Relaxed surfaces of La3Al2B3O12 (Ia-3d)

Miller indices refer to the conventional cell with roughly a = 11.7 Å. A slab's termination, or an adsorbate's site, needn't be the most stable one. Unless it was free, the lattice is the bulk crystal's, which may come from another functional.

A (100) slab (16 Al, 24 B, 24 La and 96 O atoms), relaxed in r2SCAN with the first 60 atoms held:
160
Lattice="11.8076 0 0 0 11.8076 0 0 0 27.4476" pbc="T T F"
O 8.311 1.122 12.113
O 4.782 2.463 12.057
O 7.026 3.441 12.057
O 3.497 4.782 12.113
O 9.401 7.026 12.113
O 1.122 8.367 12.057
O 10.685 9.344 12.057
O 2.407 10.685 12.113
B 1.476 0 12.602
La 4.428 0 12.602
B 7.38 0 12.602
La 10.332 0 12.602
Al 2.952 2.952 12.602
Al 8.856 2.952 12.602
La 1.476 5.904 12.602
B 4.428 5.904 12.602
La 7.38 5.904 12.602
B 10.332 5.904 12.602
Al 2.952 8.856 12.602
Al 8.856 8.856 12.602
O 2.407 1.122 13.09
O 10.685 2.463 13.147
O 1.122 3.441 13.147
O 9.401 4.782 13.09
O 3.497 7.026 13.09
O 7.026 8.367 13.147
O 4.782 9.344 13.147
O 8.311 10.685 13.09
O 6.449 0.489 13.724
O 5.359 5.415 13.724
O 11.263 6.392 13.724
O 0.545 11.319 13.724
B 0 2.952 14.078
La 5.904 2.952 14.078
La 0 8.856 14.078
B 5.904 8.856 14.078
O 8.367 2.407 14.431
O 3.441 3.497 14.431
O 9.344 8.311 14.431
O 2.463 9.401 14.431
O 0.489 1.83 15.009
O 11.319 4.074 15.009
O 5.415 7.734 15.009
O 6.392 9.978 15.009
O 9.978 0.545 15.065
O 1.83 5.359 15.065
O 7.734 6.449 15.065
O 4.074 11.263 15.065
Al 0 0 15.554
Al 5.904 0 15.554
La 2.952 1.476 15.554
B 8.856 1.476 15.554
B 2.952 4.428 15.554
La 8.856 4.428 15.554
Al 0 5.904 15.554
Al 5.904 5.904 15.554
La 2.952 7.38 15.554
B 8.856 7.38 15.554
B 2.952 10.332 15.554
La 8.856 10.332 15.554
O 1.194 2.906 7.064
O 4.71 8.81 7.064
B 0.563 2.281 7.932
La 5.609 2.996 7.918
B 5.34 8.185 7.932
La 0.295 8.9 7.918
O 7.828 3.774 8.276
O 4.772 5.157 8.267
O 9.884 9.677 8.276
O 1.132 11.061 8.267
O 3.531 2.344 8.614
O 2.373 8.248 8.614
O 11.727 1.616 8.835
O 5.984 7.52 8.835
O 9.536 5.293 8.905
O 8.175 11.197 8.905
La 2.571 4.586 8.971
B 8.265 4.833 9.01
La 3.333 10.489 8.971
B 9.446 10.737 9.01
O 6.553 1.351 9.077
O 11.159 7.255 9.077
La 8.877 1.814 9.299
O 0.376 4.403 9.287
La 8.834 7.718 9.299
O 5.528 10.307 9.287
Al 11.071 5.631 9.705
Al 6.64 11.535 9.705
Al 5.629 5.604 9.753
O 7.424 5.632 9.775
Al 0.274 11.508 9.753
O 10.287 11.536 9.775
B 3.242 1.863 9.884
B 2.661 7.767 9.884
O 3.621 0.625 10.231
O 5.523 3.805 10.215
O 2.283 6.529 10.231
O 0.381 9.709 10.215
O 2.509 2.735 10.708
O 3.395 8.639 10.708
O 9.499 3.07 10.868
O 8.212 8.974 10.868
La 0.032 2.906 11.181
La 5.872 8.81 11.181
O 0.658 0.439 11.346
O 5.246 6.343 11.346
B 5.789 3.199 11.401
B 0.115 9.103 11.401
O 11.137 5.449 11.454
O 6.575 11.353 11.454
O 6.558 4.263 15.632
O 11.153 10.167 15.632
O 7.772 0.598 15.928
O 9.939 6.501 15.928
O 4.099 5.333 16.056
O 1.805 11.237 16.056
O 5.355 1.699 16.231
O 0.549 7.603 16.231
O 9.354 2.344 16.608
O 2.501 3.629 16.637
O 8.357 8.248 16.608
O 3.403 9.533 16.637
La 11.78 2.947 17.183
La 5.932 8.85 17.183
O 11.796 5.225 17.279
O 5.916 11.129 17.279
O 11.21 0.377 17.505
B 5.741 2.259 17.498
O 6.502 6.281 17.505
B 0.163 8.163 17.498
O 2.031 1.532 17.888
O 3.873 7.436 17.888
O 6.941 2.129 18.13
O 8.149 4.582 18.053
B 7.727 5.887 18.119
O 10.77 8.033 18.13
O 9.562 10.486 18.053
B 9.985 11.79 18.119
Al 2.964 2.933 18.239
O 4.717 2.92 18.179
O 1.186 8.824 18.179
Al 2.939 8.837 18.239
Al 8.73 2.62 18.259
Al 8.982 8.523 18.259
O 9.217 0.888 18.828
La 4.575 5.466 18.806
O 8.494 6.792 18.828
La 1.329 11.37 18.806
O 10.234 3.336 18.924
O 7.478 9.24 18.924
La 10.644 5.584 19.183
La 7.067 11.488 19.183
O 2.501 4.085 19.388
O 3.403 9.989 19.388
B 2.07 5.261 20.114
B 3.834 11.165 20.114
O 2.777 0.198 20.34
O 3.127 6.102 20.34
O 0.779 5.457 20.371
O 5.125 11.361 20.371

A (110) slab (16 Al, 24 B, 24 La and 96 O atoms), relaxed in r2SCAN with the first 88 atoms held:
160
Lattice="10.2257 0 0 -3.4086 9.6409 0 0 0 33.8003" pbc="T T F"
Al 0 0 12.726
Al 5.113 0 12.726
O 1.755 3.748 12.686
Al -1.704 4.82 12.726
Al 3.409 4.82 12.726
O -0.051 5.892 12.686
O 6.868 3.748 12.765
O 5.062 5.892 12.765
O 6.137 1.517 13.456
O 5.793 8.124 13.456
O 4.497 3.452 13.634
O 7.433 6.189 13.634
O 9.202 1.391 13.674
O 2.728 8.249 13.674
La 2.556 1.808 13.769
B 5.965 3.013 13.769
B 5.965 6.628 13.769
La -0.852 7.833 13.769
O 4.089 0.125 14.405
O -1.245 3.828 14.365
O 2.949 5.813 14.365
O -2.385 9.515 14.405
La 7.669 0 14.813
B -0.852 2.41 14.813
La 0.852 4.82 14.813
B 2.556 7.231 14.813
O 6.358 3.334 15.221
O 5.572 6.307 15.221
O 0.615 2.513 15.261
O 1.089 7.128 15.261
B 4.261 0.603 15.856
La 4.261 4.218 15.856
La 7.669 5.423 15.856
B -2.556 9.038 15.856
O 3.357 1.84 15.992
O 8.47 1.909 15.952
O 3.46 7.732 15.952
O -1.653 7.801 15.992
O 5.728 0.939 16.169
O 6.202 8.702 16.169
O 1.245 0.494 16.86
Al 1.704 2.41 16.9
Al 6.817 2.41 16.9
O 2.164 4.326 16.94
O -0.46 5.315 16.94
Al 0 7.231 16.9
Al 5.113 7.231 16.9
O 0.46 9.147 16.86
O 7.906 3.881 17.631
O 4.024 5.76 17.631
O 5.164 2.912 17.848
O 0.051 2.981 17.809
O 1.653 6.66 17.809
O 6.766 6.729 17.848
La 9.374 0.603 17.944
B -0.852 4.218 17.944
B 2.556 5.423 17.944
La 2.556 9.038 17.944
O 2.793 2.308 18.539
O -1.089 7.333 18.539
O 7.277 1.487 18.579
O 4.653 8.154 18.579
La 2.556 0 18.987
B 4.261 2.41 18.987
La 5.965 4.82 18.987
B -2.556 7.231 18.987
O 4.653 0.992 19.435
O -0.68 4.695 19.396
O 2.385 4.946 19.396
O -2.949 8.648 19.435
B 7.669 1.808 20.031
La 0.852 3.013 20.031
La 0.852 6.628 20.031
B 4.261 7.833 20.031
O 4.432 3.429 20.127
O 7.498 6.212 20.127
O 9.137 1.368 20.166
O 2.793 8.272 20.166
O 7.498 3.304 20.344
O 4.432 6.337 20.344
O 6.766 1.072 21.035
O 5.164 8.569 21.035
Al 0 0 21.075
Al 5.113 0 21.075
O 1.653 1.072 21.115
Al -1.704 4.82 21.075
Al 3.409 4.82 21.075
O 0.051 8.569 21.115
O 5.494 8.219 7.87
O 1.721 3.575 8.094
O 5.132 5.495 8.6
Al 6.185 6.889 8.708
B 4.67 8.907 8.714
O 8.585 0.568 9.048
O -2.228 7.024 9.148
Al 1.756 2.22 9.203
La 2.779 5.258 9.224
O 0.763 0.707 9.366
O 3.627 8.372 9.398
O 3.355 1.492 9.51
La -0.687 4.566 9.484
O 7.84 3.299 9.652
B 9.733 0.417 9.81
La -0.554 8.679 9.986
O 0.558 6.483 10.24
O 5.564 1.934 10.436
O 1.163 3.279 10.446
B 4.294 1.559 10.548
O 6.144 7.008 10.517
La 5.944 4.413 10.562
B 7.575 6.946 10.736
O 3.764 4.296 10.98
O 9.37 0.018 11.119
O 8.035 5.648 11.144
La 7.815 1.9 11.438
O -2.114 8.095 11.526
B 0.991 6.615 11.648
La 4.184 7.682 11.639
O 3.895 0.885 11.715
B 0.788 2.996 11.804
O -0.659 3.498 11.818
O 2.347 6.175 11.761
O 0.897 8.135 11.908
O 0.953 1.523 12.107
O -0.752 6.344 21.693
O 2.601 3.315 21.893
O 4.052 1.355 22.039
B -0.917 7.817 21.996
O -2.363 8.318 21.982
O 2.191 5.706 22.085
B 2.695 1.795 22.152
La 5.888 2.861 22.162
O -0.409 3.275 22.275
La 6.11 6.72 22.362
O 9.739 0.828 22.657
O 7.665 4.839 22.681
O 2.06 9.117 22.821
B 9.28 2.125 23.065
La 4.24 9.233 23.238
O 7.848 2.187 23.284
B 2.589 6.38 23.252
O 3.86 6.754 23.364
O -0.541 8.099 23.355
O 2.263 1.663 23.56
La 1.15 3.859 23.814
B 8.029 5.237 23.991
O 6.136 8.119 24.149
O 1.651 6.312 24.29
La -2.392 9.386 24.317
O 5.331 3.551 24.403
O -0.942 5.527 24.434
La 4.483 0.438 24.577
Al 0.051 7.04 24.597
O -0.524 2.204 24.652
O 6.881 5.389 24.753
Al 7.889 2.069 25.093
B 6.374 4.086 25.086
O 6.836 0.675 25.2
O 0.017 8.395 25.706
O 7.198 3.399 25.93

A (100) slab (16 Al, 24 B, 24 La and 96 O atoms), relaxed in r2SCAN with the first 64 atoms held:
160
Lattice="11.8076 0 0 0 11.8076 0 0 0 28.3786" pbc="T T F"
Al 0 0 12.248
Al 5.904 0 12.248
B 2.952 1.476 12.248
La 8.856 1.476 12.248
La 2.952 4.428 12.248
B 8.856 4.428 12.248
Al 0 5.904 12.248
Al 5.904 5.904 12.248
B 2.952 7.38 12.248
La 8.856 7.38 12.248
La 2.952 10.332 12.248
B 8.856 10.332 12.248
O 4.074 0.545 12.737
O 7.734 5.359 12.737
O 1.83 6.449 12.737
O 9.978 11.263 12.737
O 6.392 1.83 12.793
O 5.415 4.074 12.793
O 11.319 7.734 12.793
O 0.489 9.978 12.793
O 2.463 2.407 13.37
O 9.344 3.497 13.37
O 3.441 8.311 13.37
O 8.367 9.401 13.37
La 0 2.952 13.724
B 5.904 2.952 13.724
B 0 8.856 13.724
La 5.904 8.856 13.724
O 0.545 0.489 14.078
O 11.263 5.415 14.078
O 5.359 6.392 14.078
O 6.449 11.319 14.078
O 8.311 1.122 14.711
O 4.782 2.463 14.655
O 7.026 3.441 14.655
O 3.497 4.782 14.711
O 9.401 7.026 14.711
O 1.122 8.367 14.655
O 10.685 9.344 14.655
O 2.407 10.685 14.711
B 1.476 0 15.2
La 4.428 0 15.2
B 7.38 0 15.2
La 10.332 0 15.2
Al 2.952 2.952 15.2
Al 8.856 2.952 15.2
La 1.476 5.904 15.2
B 4.428 5.904 15.2
La 7.38 5.904 15.2
B 10.332 5.904 15.2
Al 2.952 8.856 15.2
Al 8.856 8.856 15.2
O 2.407 1.122 15.688
O 10.685 2.463 15.745
O 1.122 3.441 15.745
O 9.401 4.782 15.688
O 3.497 7.026 15.688
O 7.026 8.367 15.745
O 4.782 9.344 15.745
O 8.311 10.685 15.688
O 6.449 0.489 16.322
O 5.359 5.415 16.322
O 11.263 6.392 16.322
O 0.545 11.319 16.322
La 0 2.952 7.553
O 6.765 6.1 7.982
O 5.043 11.611 7.982
O 10.932 0.651 8.216
O 0.876 5.252 8.216
O 3.478 1.396 8.74
O 8.33 4.508 8.74
O 2.404 7.057 8.752
O 9.403 10.655 8.752
La 1.426 0.159 8.96
B 4.586 0.588 8.957
B 7.222 5.315 8.957
La 10.382 5.744 8.96
La 4.703 6.189 8.955
La 7.105 11.522 8.955
B 1.316 6.226 9.063
B 10.492 11.485 9.063
O 9.82 7.857 9.339
O 1.988 9.854 9.339
O 7.995 1.715 9.566
Al 2.86 2.77 9.635
Al 8.947 3.134 9.635
O 3.812 4.189 9.566
Al 3.004 8.512 9.626
Al 8.804 9.2 9.626
O 1.106 2.585 9.705
O 10.701 3.319 9.705
O 4.75 8.481 9.708
O 7.058 9.23 9.708
O 5.321 0.677 10.168
O 6.486 5.227 10.168
O 0.517 6.509 10.188
O 11.291 11.202 10.188
B 5.904 8.856 10.642
B 0 2.952 10.726
La 5.904 2.952 10.79
La 0 8.856 10.767
O 3.449 2.307 11.21
O 8.359 3.597 11.21
O 2.413 8.207 11.22
O 9.395 9.505 11.22
O 11.311 1.805 11.534
O 0.497 4.099 11.534
O 6.402 7.69 11.506
O 5.406 10.022 11.506
O 1.812 0.511 11.605
O 9.995 5.393 11.605
O 4.094 6.438 11.631
O 7.714 11.274 11.631
La 5.904 2.952 16.74
La 0 8.856 16.687
B 5.904 8.856 16.735
O 8.245 2.778 16.855
B 0 2.952 16.907
O 3.562 3.126 16.855
O 9.479 8.739 16.915
O 2.329 8.973 16.915
O 5.534 7.757 17.627
O 6.273 9.955 17.627
O 0.507 1.868 17.699
O 11.301 4.036 17.699
O 1.536 5.987 17.94
O 10.272 11.725 17.94
Al 0.437 0.002 18.05
Al 6.458 0.057 18.065
Al 5.349 5.847 18.065
Al 11.37 5.901 18.05
O 4.567 0.168 18.162
O 7.24 5.735 18.162
O 2.264 0.029 18.719
La 2.746 2.43 18.723
La 9.061 3.474 18.723
O 9.544 5.875 18.719
B 9.25 0.394 18.771
O 6.426 1.856 18.805
O 5.382 4.048 18.805
B 2.557 5.509 18.771
O 3.755 6.288 18.818
B 8.275 6.454 18.766
O 11.553 7.552 18.783
O 0.254 10.16 18.783
B 3.532 11.257 18.766
O 8.052 11.423 18.818
La 2.014 8.416 19.13
La 9.794 9.296 19.13
O 7.968 7.616 19.451
La 5.904 8.856 19.515
O 3.84 10.096 19.451
O 9.459 1.452 19.563
B 5.904 2.952 19.567
O 2.349 4.452 19.563
O 5.249 2.634 20.855
O 6.558 3.27 20.855
O 1.229 8.579 21.481
B 0 8.856 21.528
O 10.579 9.132 21.481
